Relaxed structures from a DFT study of Al on C's site next to interstitial H in C (Fd-3m)

They can include metastable forms and reference structures, such as a clean host or a free molecule. Learned potentials proposed many of the starting structures, and made any amorphous part.

A periodic cell (AlC255H), relaxed in DD-r2SCAN (17.3% exact exchange):
257
Lattice="-7.0913 7.0913 7.0913 7.0913 -7.0913 7.0913 7.0913 7.0913 -7.0913" pbc="T T T"
C 7.087 5.322 -5.322
C 5.316 7.092 -5.315
C 6.199 4.435 -4.434
C 4.429 6.202 -4.427
C 3.544 3.541 -3.54
C 5.317 5.319 -3.544
C 3.545 7.09 -3.542
C 2.659 2.658 -2.657
C 6.2 2.659 -2.66
C 4.431 4.431 -2.658
C 7.976 4.432 -2.662
C 2.66 6.205 -2.657
C 6.205 6.203 -2.659
C 4.433 7.976 -2.658
C 2.659 9.749 -2.657
C 3.544 1.774 -1.772
C 1.775 3.547 -1.772
C 5.317 3.545 -1.773
C 8.872 3.537 -1.764
C 3.546 5.318 -1.773
C 7.092 5.317 -1.774
C 1.777 7.097 -1.772
C 5.319 7.089 -1.773
C 3.546 8.863 -1.773
C 1.774 10.634 -1.774
Al 10.745 1.664 -1.529
C 2.658 0.89 -0.888
C 6.197 0.883 -0.883
C 7.972 2.643 -0.877
C 0.891 2.663 -0.884
C 4.43 2.658 -0.888
C 2.661 4.432 -0.888
C 6.205 4.429 -0.888
C 0.897 6.217 -0.888
C 4.433 6.203 -0.889
C 2.661 7.979 -0.889
C 6.206 7.975 -0.889
C 4.429 9.748 -0.889
C 0.001 0.003 0.001
C 3.543 0.006 -0.005
C 7.072 -0.009 0.009
C 10.601 -0.047 0.047
C 1.774 1.775 0.001
C 5.314 1.772 0.001
C 3.546 3.542 -0.004
C 7.091 3.542 0.001
C 0.014 3.556 0.007
C 1.777 5.321 -0.002
C 5.32 5.314 -0.004
C 3.546 7.09 -0.005
C 1.77 8.866 -0.006
C 5.318 8.862 -0.005
C 8.809 1.744 0.055
C 2.658 -0.875 0.875
C 6.194 -0.89 0.89
C 9.744 -0.923 0.925
C 13.292 -0.883 0.885
C 0.889 0.89 0.89
C 4.428 0.888 0.886
C 7.936 0.884 0.93
C 11.518 0.891 0.901
C -0.851 2.665 0.925
C 2.66 2.659 0.886
C 6.2 2.656 0.89
C 9.75 2.659 0.903
C 0.894 4.437 0.89
C 4.431 4.423 0.878
C 7.979 4.429 0.887
C -0.884 6.215 0.89
C 2.661 6.201 0.879
C 6.207 6.201 0.88
C 0.881 7.98 0.877
C 4.433 7.975 0.878
C 2.654 9.754 0.875
C 0.879 11.529 0.876
C 7.087 -1.775 1.775
C 10.631 -1.792 1.793
C 1.773 0.003 1.771
C 5.312 0.002 1.775
C 8.853 -0.008 1.792
C 0.018 1.777 1.793
C 3.544 1.773 1.773
C 7.068 1.769 1.796
C 10.634 1.774 1.785
C 1.776 3.546 1.776
C 5.316 3.543 1.771
C 8.863 3.546 1.78
C -1.766 3.556 1.792
C 0.001 5.322 1.775
C 3.547 5.303 1.756
C 7.092 5.316 1.771
C -1.776 7.097 1.775
C 1.769 7.088 1.761
C 5.322 7.086 1.76
C -0.022 8.867 1.751
C 3.543 8.866 1.757
C 1.763 10.646 1.752
C 4.428 6.178 2.629
C 2.649 7.972 2.633
C 0.846 9.752 2.618
C 6.203 -2.659 2.659
C 9.75 -2.67 2.67
C 0.882 -0.882 2.657
C 4.429 -0.88 2.655
C 7.972 -0.891 2.67
C -0.885 0.888 2.665
C 2.659 0.888 2.66
C 6.191 0.888 2.672
C 9.746 0.884 2.668
C -2.658 2.662 2.668
C 0.896 2.659 2.67
C 4.429 2.658 2.66
C 7.973 2.658 2.666
C -0.883 4.437 2.67
C 2.66 4.429 2.657
C 6.206 4.427 2.656
C -2.662 6.217 2.672
C 0.885 6.205 2.659
C -0.894 7.98 2.655
C 7.094 -3.544 3.545
C 1.771 -1.765 3.539
C 5.318 -1.765 3.543
C -0.001 0.001 3.547
C 3.544 0.003 3.545
C -1.773 1.772 3.55
C 3.544 3.544 3.545
C 7.091 3.544 3.548
C 1.77 5.315 3.545
C 5.32 5.309 3.539
C -0.009 7.09 3.543
C 3.555 7.056 3.507
C -1.777 8.865 3.545
C 1.708 8.874 3.477
C -0.009 10.637 3.539
C 8.864 -1.776 3.551
C 7.086 0.002 3.551
C 1.777 1.774 3.551
C 5.311 1.773 3.552
C 8.862 1.773 3.55
C -3.547 3.547 3.55
C 0.002 3.545 3.551
C -1.776 5.322 3.551
C -3.547 7.098 3.552
H 3.329 9.079 4.194
C 4.544 7.865 4.297
C 2.566 9.843 4.265
C 6.212 -4.427 4.432
C 7.982 -2.656 4.435
C 4.433 -2.643 4.429
C 2.658 -0.883 4.431
C 6.206 -0.88 4.434
C 0.887 0.886 4.433
C 4.428 0.889 4.435
C 7.976 0.888 4.434
C -0.887 2.657 4.434
C 2.659 2.658 4.434
C 6.201 2.659 4.433
C -2.662 4.432 4.434
C 0.882 4.427 4.435
C 4.43 4.428 4.43
C 7.983 4.426 4.433
C -4.433 6.207 4.433
C -0.894 6.202 4.434
C 2.653 6.196 4.432
C 6.229 6.18 4.431
C -2.663 7.981 4.435
C 0.869 7.975 4.429
C 7.096 -5.314 5.318
C 5.363 -3.492 5.334
C 3.548 -1.766 5.319
C 7.111 -1.751 5.322
C 1.773 0 5.318
C 5.317 0.004 5.319
C 0 1.771 5.318
C 3.543 1.773 5.319
C 7.089 1.774 5.318
C -1.779 3.54 5.319
C 1.771 3.543 5.319
C 5.315 3.545 5.318
C -3.548 5.32 5.318
C -0.023 5.298 5.322
C 3.54 5.313 5.318
C 7.102 5.307 5.315
C 1.718 7.046 5.334
C -5.319 7.093 5.318
C -1.778 7.092 5.319
C 5.349 7.06 5.298
C -0.008 8.861 5.319
C 6.214 -6.198 6.206
C 2.674 -2.655 6.214
C 6.241 -2.618 6.203
C 0.889 -0.888 6.203
C 4.434 -0.88 6.208
C 2.659 0.887 6.204
C 6.202 0.889 6.203
C 0.886 2.657 6.204
C 4.428 2.659 6.203
C 7.975 2.66 6.201
C -4.434 4.434 6.201
C -0.899 4.421 6.203
C 2.654 4.426 6.207
C 6.203 4.431 6.202
C -2.663 6.206 6.203
C 0.844 6.167 6.203
C 4.424 6.194 6.206
C 4.591 -4.238 6.357
C 2.464 7.818 6.357
C 5.364 -5.283 7.138
C 3.573 -3.491 7.146
C 1.775 -1.773 7.092
C 5.326 -1.755 7.1
C 0.003 -0.002 7.087
C 3.545 0.003 7.092
C 7.092 0.005 7.089
C 1.775 1.771 7.087
C 5.311 1.775 7.086
C -3.548 3.547 7.085
C -0.004 3.541 7.089
C 3.543 3.543 7.092
C 7.085 3.547 7.085
C -5.321 5.323 7.085
C -1.779 5.316 7.089
C 1.761 5.303 7.098
C 5.314 5.317 7.092
C 4.434 -2.618 8.022
C 2.661 -0.883 7.982
C 0.894 0.886 7.969
C 4.429 0.889 7.977
C -0.884 2.657 7.97
C 2.658 2.658 7.978
C 6.192 2.659 7.966
C -2.663 4.436 7.969
C 0.88 4.424 7.981
C 4.428 4.428 7.981
C 0.014 1.77 8.848
C -3.549 5.339 8.842
C 3.548 -1.751 8.887
C 1.775 0.001 8.862
C 3.544 1.773 8.864
C -1.77 3.549 8.852
C 1.772 3.541 8.867
C 5.314 3.545 8.862
C 0.891 -0.888 9.748
C -0.86 0.89 9.721
C -2.655 2.668 9.724
C 0.889 2.658 9.748
C -4.435 4.471 9.709
C 2.66 -2.655 9.758
C 2.659 0.888 9.751
C 4.429 2.659 9.751
C 1.774 -1.773 10.639
C 0.009 -0.003 10.631
C -1.738 1.762 10.598
C 1.773 1.773 10.637
C -3.557 3.61 10.569
C 0.889 0.887 11.521
C 0.887 -0.885 13.293

A periodic cell (AlC255H, charge -1, net moment 1 μB), relaxed in DD-r2SCAN (17.3% exact exchange):
257
Lattice="-7.0913 7.0913 7.0913 7.0913 -7.0913 7.0913 7.0913 7.0913 -7.0913" pbc="T T T"
C 7.09 5.32 -5.318
C 5.316 7.093 -5.317
C 4.431 6.203 -4.43
C 3.545 3.543 -3.542
C 5.318 5.319 -3.545
C 3.545 7.091 -3.545
C 5.316 8.865 -3.543
C 3.541 10.635 -3.542
C 2.659 2.658 -2.659
C 4.433 4.431 -2.66
C 7.953 4.476 -2.651
C 2.661 6.206 -2.66
C 6.195 6.218 -2.657
C 4.428 7.98 -2.658
C 2.658 9.749 -2.658
C 9.846 3.069 -2.562
C 3.545 1.773 -1.774
C 1.775 3.543 -1.776
C 5.319 3.545 -1.775
C 3.546 5.317 -1.776
C 7.074 5.343 -1.775
C 1.778 7.097 -1.774
C 5.312 7.097 -1.774
C 3.543 8.864 -1.772
C 1.775 10.634 -1.772
Al 10.674 1.771 -1.734
C 8.847 3.667 -1.74
C 2.659 0.889 -0.889
C 0.89 2.66 -0.886
C 4.433 2.657 -0.891
C 7.985 2.667 -0.895
C 2.66 4.425 -0.895
C 6.203 4.436 -0.89
C 0.897 6.212 -0.892
C 4.431 6.205 -0.89
C 2.66 7.978 -0.888
C 6.2 7.981 -0.884
C 4.426 9.748 -0.884
C 0.886 9.751 -0.887
C 2.657 11.522 -0.884
C 0.887 13.294 -0.886
C -0.001 0.001 -0.001
C 3.543 0.006 -0.005
C 1.774 1.773 -0.001
C 5.319 1.773 -0.004
C 8.83 1.756 0.027
C 3.547 3.538 -0.008
C 7.093 3.548 -0.005
C 0.014 3.55 0.007
C 1.777 5.308 -0.014
C 5.318 5.316 -0.005
C 3.544 7.087 -0.005
C 1.77 8.862 -0.003
C 5.313 8.864 0.002
C 3.542 10.636 0.002
C 2.66 -0.874 0.878
C 6.198 -0.887 0.888
C 9.75 -0.913 0.911
C 13.293 -0.885 0.885
C 0.889 0.889 0.889
C 4.432 0.89 0.883
C 7.949 0.891 0.912
C 11.521 0.891 0.892
C -0.851 2.658 0.924
C 2.661 2.657 0.884
C 6.205 2.659 0.885
C 9.752 2.663 0.893
C 0.892 4.428 0.885
C 4.432 4.419 0.874
C 7.98 4.438 0.889
C -0.886 6.21 0.888
C 2.658 6.178 0.86
C 6.205 6.204 0.881
C 0.878 7.968 0.869
C 4.427 7.975 0.887
C 2.655 9.748 0.887
C 0.885 11.521 0.89
C 3.548 5.293 1.75
C 1.768 7.045 1.73
C -0.033 8.861 1.742
C 7.089 -1.773 1.775
C 10.633 -1.786 1.786
C 3.542 -1.749 1.757
C 1.773 0.007 1.77
C 5.316 0.007 1.773
C 8.859 -0.003 1.781
C 0.018 1.777 1.793
C 3.546 1.774 1.771
C 7.077 1.773 1.786
C 10.636 1.774 1.776
C 1.776 3.541 1.773
C 5.319 3.542 1.767
C 8.864 3.548 1.775
C -1.768 3.55 1.789
C -0.004 5.308 1.77
C 7.091 5.319 1.773
C 5.32 7.085 1.762
C 3.529 8.86 1.777
C 1.775 10.631 1.777
C 2.666 -2.616 2.636
C 0.875 6.18 2.65
C 4.427 6.167 2.626
C 2.634 7.912 2.606
C 0.852 9.717 2.627
C 6.206 -2.653 2.663
C 9.751 -2.666 2.667
C 0.883 -0.875 2.658
C 4.435 -0.871 2.657
C 7.977 -0.885 2.664
C -0.886 0.889 2.663
C 2.66 0.891 2.659
C 6.199 0.893 2.666
C 9.749 0.886 2.662
C -2.661 2.66 2.664
C 0.896 2.656 2.67
C 4.432 2.659 2.658
C 7.976 2.66 2.662
C -0.89 4.428 2.667
C 2.66 4.422 2.654
C 6.207 4.426 2.656
C -2.667 6.212 2.671
C -0.905 7.968 2.653
C -2.661 9.751 2.66
C 4.422 9.758 2.669
C -0.885 11.521 2.66
C 1.585 8.646 3.359
C 7.092 -3.544 3.547
C 3.577 -3.425 3.53
C 8.865 -1.773 3.548
C 1.768 -1.749 3.542
C 5.343 -1.738 3.55
C -0.004 0.007 3.547
C 3.547 0.011 3.546
C 7.097 0.012 3.549
C 5.316 1.776 3.549
C 8.865 1.775 3.547
C 3.546 3.542 3.544
C 7.093 3.544 3.546
C 1.767 5.304 3.542
C 5.322 5.305 3.538
C -0.044 7.045 3.543
C 3.554 7.04 3.499
C -1.778 8.862 3.544
C 0.003 10.631 3.55
C 1.777 1.776 3.551
C -0.001 3.541 3.551
C -1.788 5.308 3.551
C -3.548 7.097 3.553
H 2.268 9.254 4.042
C 4.543 7.847 4.285
C 6.21 -4.429 4.436
C 7.982 -2.656 4.432
C 4.476 -2.594 4.436
C 2.66 -0.868 4.435
C 6.222 -0.864 4.433
C 0.885 0.891 4.435
C 4.432 0.894 4.434
C 7.982 0.893 4.432
C -0.891 2.657 4.435
C 2.66 2.659 4.434
C 6.205 2.661 4.432
C -2.67 4.425 4.435
C 0.879 4.422 4.434
C 4.432 4.427 4.43
C 7.984 4.426 4.434
C -4.434 6.206 4.435
C -0.914 6.178 4.432
C 2.653 6.186 4.428
C 6.228 6.179 4.433
C 0.832 7.912 4.408
C -2.663 7.978 4.434
C -0.887 9.748 4.429
C 7.093 -5.317 5.319
C 5.362 -3.498 5.345
C 7.112 -1.752 5.32
C 3.557 -1.735 5.332
C 1.771 0.011 5.321
C 5.323 0.014 5.32
C -0.004 1.774 5.321
C 3.544 1.777 5.319
C 7.092 1.777 5.318
C -1.783 3.538 5.322
C 1.77 3.542 5.32
C 5.318 3.545 5.318
C -3.55 5.317 5.321
C -0.025 5.293 5.322
C 3.542 5.311 5.316
C 7.103 5.305 5.316
C 1.725 7.04 5.329
C -5.319 7.091 5.32
C -1.779 7.087 5.318
C 5.342 7.06 5.292
C 0.002 8.86 5.304
C 6.209 -6.201 6.204
C 6.24 -2.624 6.206
C 0.883 -0.871 6.21
C 4.439 -0.864 6.213
C 2.659 0.894 6.206
C 6.204 0.893 6.202
C 0.883 2.659 6.207
C 4.428 2.661 6.202
C -0.901 4.419 6.207
C 2.655 4.427 6.207
C 6.206 4.43 6.204
C -2.664 6.205 6.206
C 0.851 6.167 6.201
C 4.426 6.199 6.2
C -0.888 7.975 6.202
C 2.661 -2.594 6.25
C 2.511 7.847 6.318
C 4.586 -4.285 6.361
C 5.363 -5.289 7.137
C 3.57 -3.498 7.137
C 5.325 -1.756 7.099
C 1.775 -1.738 7.118
C -0.001 0.007 7.091
C 3.545 0.014 7.098
C 7.09 0.001 7.084
C 1.774 1.776 7.09
C 5.31 1.777 7.084
C -0.007 3.542 7.094
C 3.543 3.545 7.092
C 7.088 3.545 7.09
C -5.319 5.319 7.093
C -1.779 5.316 7.092
C 1.764 5.305 7.096
C 5.315 5.318 7.09
C -0.012 7.085 7.094
C 3.518 7.06 7.116
C 4.431 -2.624 8.015
C 2.658 -0.864 7.996
C 0.891 0.893 7.973
C 4.427 0.893 7.979
C -0.89 2.659 7.979
C 2.658 2.661 7.979
C 6.188 2.657 7.963
C -2.664 4.436 7.977
C 0.882 4.426 7.981
C 4.43 4.43 7.98
C 3.545 -1.752 8.886
C 1.774 0.012 8.871
C 5.309 0.001 8.865
C 0.011 1.773 8.852
C 3.543 1.777 8.867
C -1.779 3.548 8.867
C 1.771 3.544 8.868
C 5.316 3.545 8.862
C -0.863 0.891 9.723
C 2.658 -2.656 9.756
C 0.889 -0.885 9.751
C 2.657 0.893 9.757
C 0.887 2.66 9.75
C 1.773 -1.773 10.64
C 0.007 -0.003 10.633
C -1.747 1.756 10.604
C 1.772 1.775 10.639
C 0.887 0.886 11.524

A periodic cell (AlC255H, charge -2), relaxed in DD-r2SCAN (17.3% exact exchange):
257
Lattice="-7.0913 7.0913 7.0913 7.0913 -7.0913 7.0913 7.0913 7.0913 -7.0913" pbc="T T T"
C 7.092 5.318 -5.316
C 4.432 6.202 -4.43
C 4.43 9.751 -4.428
C 3.545 3.543 -3.543
C 5.32 5.318 -3.545
C 3.545 7.091 -3.545
C 5.315 8.865 -3.543
C 4.434 4.431 -2.661
C 2.661 6.205 -2.661
C 6.194 6.219 -2.656
C 4.427 7.98 -2.658
C 2.657 9.749 -2.657
C 9.838 3.104 -2.569
C 7.954 4.479 -2.647
Al 10.629 1.796 -1.779
C 5.322 3.544 -1.776
C 3.547 5.316 -1.777
C 7.074 5.347 -1.775
C 1.778 7.096 -1.774
C 5.311 7.098 -1.774
C 3.542 8.864 -1.771
C 1.774 10.634 -1.771
C 8.86 3.687 -1.734
C 2.659 0.889 -0.889
C 0.889 2.66 -0.887
C 4.434 2.656 -0.892
C 7.99 2.672 -0.899
C 2.66 4.422 -0.898
C 6.204 4.438 -0.89
C 0.896 6.21 -0.894
C 4.431 6.205 -0.89
C 2.659 7.978 -0.888
C 6.199 7.982 -0.883
C 4.424 9.748 -0.883
C 0.886 9.751 -0.886
C 2.656 11.522 -0.882
C 0.887 13.293 -0.885
C 3.543 0.007 -0.006
C 1.773 1.773 -0.002
C 5.321 1.773 -0.006
C 8.832 1.758 0.023
C 0.013 3.549 0.006
C 3.548 3.537 -0.01
C 7.096 3.549 -0.006
C 1.778 5.303 -0.018
C 5.318 5.316 -0.005
C 3.542 7.085 -0.005
C 1.769 8.861 -0.002
C 5.31 8.864 0.004
C 3.54 10.635 0.005
C 2.66 -0.872 0.878
C 6.198 -0.886 0.888
C 13.294 -0.886 0.886
C 0.889 0.89 0.888
C 4.433 0.891 0.882
C 7.951 0.893 0.908
C 11.521 0.891 0.89
C -0.853 2.656 0.922
C 2.661 2.657 0.883
C 6.206 2.661 0.883
C 9.753 2.663 0.891
C 0.891 4.426 0.883
C 4.432 4.419 0.873
C 7.98 4.442 0.89
C -0.887 6.209 0.888
C 2.656 6.17 0.853
C 6.204 6.205 0.882
C 0.879 7.965 0.869
C 4.424 7.976 0.89
C 2.655 9.747 0.893
C 0.887 11.518 0.894
C 3.547 5.292 1.748
C 1.774 7.039 1.726
C -0.034 8.862 1.741
C 7.09 -1.771 1.774
C 10.633 -1.785 1.785
C 3.542 -1.745 1.757
C 1.772 0.008 1.77
C 5.317 0.009 1.773
C 8.859 -0.002 1.779
C 12.407 0.002 1.773
C 0.017 1.777 1.792
C 3.547 1.775 1.77
C 7.079 1.774 1.784
C 10.635 1.775 1.774
C -1.769 3.549 1.787
C 1.776 3.54 1.772
C 5.32 3.542 1.766
C 8.864 3.548 1.774
C -0.004 5.306 1.77
C 7.091 5.32 1.773
C 5.317 7.085 1.763
C 3.526 8.859 1.784
C 1.778 10.627 1.786
C 2.669 -2.612 2.637
C 0.874 6.177 2.649
C 4.425 6.168 2.626
C 2.62 7.909 2.61
C 0.854 9.695 2.629
C 9.751 -2.665 2.666
C 6.207 -2.65 2.664
C 0.885 -0.875 2.659
C 4.438 -0.868 2.657
C 7.978 -0.883 2.663
C -0.886 0.89 2.663
C 2.66 0.892 2.659
C 6.201 0.895 2.665
C 9.749 0.887 2.66
C 0.895 2.656 2.669
C 4.433 2.66 2.657
C 7.976 2.661 2.661
C -0.892 4.426 2.666
C 2.659 4.422 2.653
C 6.207 4.427 2.656
C -2.668 6.21 2.671
C -0.906 7.965 2.654
C -2.66 9.751 2.661
C 4.418 9.763 2.673
C -0.88 11.518 2.662
C 1.55 8.593 3.324
C 7.091 -3.543 3.547
C 3.583 -3.404 3.544
C 8.865 -1.773 3.547
C 1.77 -1.748 3.544
C -0.004 0.008 3.547
C 3.547 0.013 3.546
C 7.1 0.015 3.549
C 5.316 1.777 3.548
C 8.865 1.776 3.547
C 3.546 3.543 3.543
C 7.093 3.544 3.546
C 10.63 3.542 3.549
C 1.766 5.303 3.541
C 5.321 5.305 3.537
C -0.049 7.039 3.549
C 3.553 7.041 3.499
C -1.776 8.861 3.544
C 5.35 -1.729 3.552
C 1.776 1.776 3.551
C -0.002 3.54 3.55
C -1.793 5.303 3.552
C -3.549 7.096 3.553
C 0.011 10.627 3.552
H 2.214 9.399 3.989
C 4.539 7.848 4.29
C 6.207 -4.428 4.436
C 7.981 -2.656 4.431
C 4.482 -2.585 4.432
C 2.662 -0.865 4.436
C 6.226 -0.859 4.432
C 0.884 0.892 4.435
C 4.432 0.896 4.433
C 7.983 0.894 4.431
C -0.892 2.657 4.435
C 2.659 2.659 4.433
C 6.205 2.662 4.432
C -2.673 4.422 4.434
C 0.879 4.422 4.434
C 4.432 4.427 4.429
C 7.983 4.426 4.434
C -4.435 6.205 4.436
C -0.922 6.17 4.431
C 2.652 6.187 4.427
C 6.226 6.18 4.434
C 0.835 7.909 4.395
C -2.662 7.978 4.434
C -4.432 9.749 4.432
C -0.882 9.747 4.43
C 7.091 -5.317 5.319
C 5.358 -3.501 5.343
C 8.866 -3.549 5.313
C 7.111 -1.752 5.319
C 3.559 -1.73 5.334
C 1.771 0.013 5.322
C 5.325 0.016 5.32
C -0.005 1.775 5.321
C 3.543 1.779 5.318
C 7.093 1.778 5.318
C -1.785 3.537 5.323
C 1.769 3.543 5.32
C 5.317 3.546 5.317
C -3.552 5.316 5.322
C -0.027 5.292 5.322
C 3.541 5.312 5.315
C 7.102 5.306 5.316
C 1.724 7.041 5.328
C -5.32 7.091 5.32
C -1.78 7.085 5.317
C 5.338 7.064 5.293
C -3.546 8.864 5.317
C 0.009 8.859 5.301
C 6.206 -6.2 6.205
C 6.237 -2.627 6.205
C 0.883 -0.868 6.212
C 4.439 -0.861 6.214
C 2.658 0.896 6.207
C 6.204 0.893 6.201
C 0.882 2.66 6.207
C 4.426 2.661 6.201
C -0.901 4.419 6.207
C 2.655 4.427 6.206
C 6.206 4.431 6.205
C -2.665 6.205 6.206
C 0.851 6.168 6.199
C 4.425 6.201 6.2
C -0.885 7.976 6.198
C 2.657 -2.585 6.256
C 2.515 7.848 6.314
C 4.577 -4.301 6.352
C 7.09 -7.09 7.09
C 5.36 -5.29 7.134
C 3.569 -3.501 7.133
C 5.324 -1.756 7.099
C 1.777 -1.729 7.125
C -0.002 0.009 7.092
C 3.545 0.016 7.099
C 7.091 0.001 7.083
C 1.773 1.777 7.091
C 5.307 1.778 7.082
C -0.008 3.542 7.095
C 3.543 3.546 7.092
C 7.087 3.544 7.091
C -5.32 5.318 7.094
C -1.78 5.316 7.093
C 1.763 5.305 7.095
C 5.315 5.319 7.089
C -0.012 7.085 7.092
C 3.518 7.064 7.112
C 4.43 -2.627 8.012
C 2.657 -0.859 8
C 0.89 0.895 7.975
C 4.427 0.893 7.979
C -0.892 2.661 7.981
C 2.658 2.662 7.98
C 6.184 2.655 7.958
C -2.665 4.438 7.979
C 0.882 4.427 7.981
C 4.43 4.431 7.981
C 2.659 6.18 8.001
C 3.544 -1.752 8.886
C 1.774 0.015 8.875
C 5.309 0.001 8.866
C 0.009 1.774 8.853
C 3.544 1.778 8.868
C -1.781 3.55 8.871
C 1.771 3.544 8.868
C 5.317 3.544 8.862
C -0.866 0.893 9.725
C 2.657 -2.656 9.756
C 0.888 -0.883 9.752
C 2.657 0.895 9.758
C 0.886 2.661 9.751
C 1.772 -1.773 10.64
C 0.005 -0.002 10.634
C -1.752 1.758 10.607
C 1.772 1.776 10.64
C 0.886 0.887 11.524
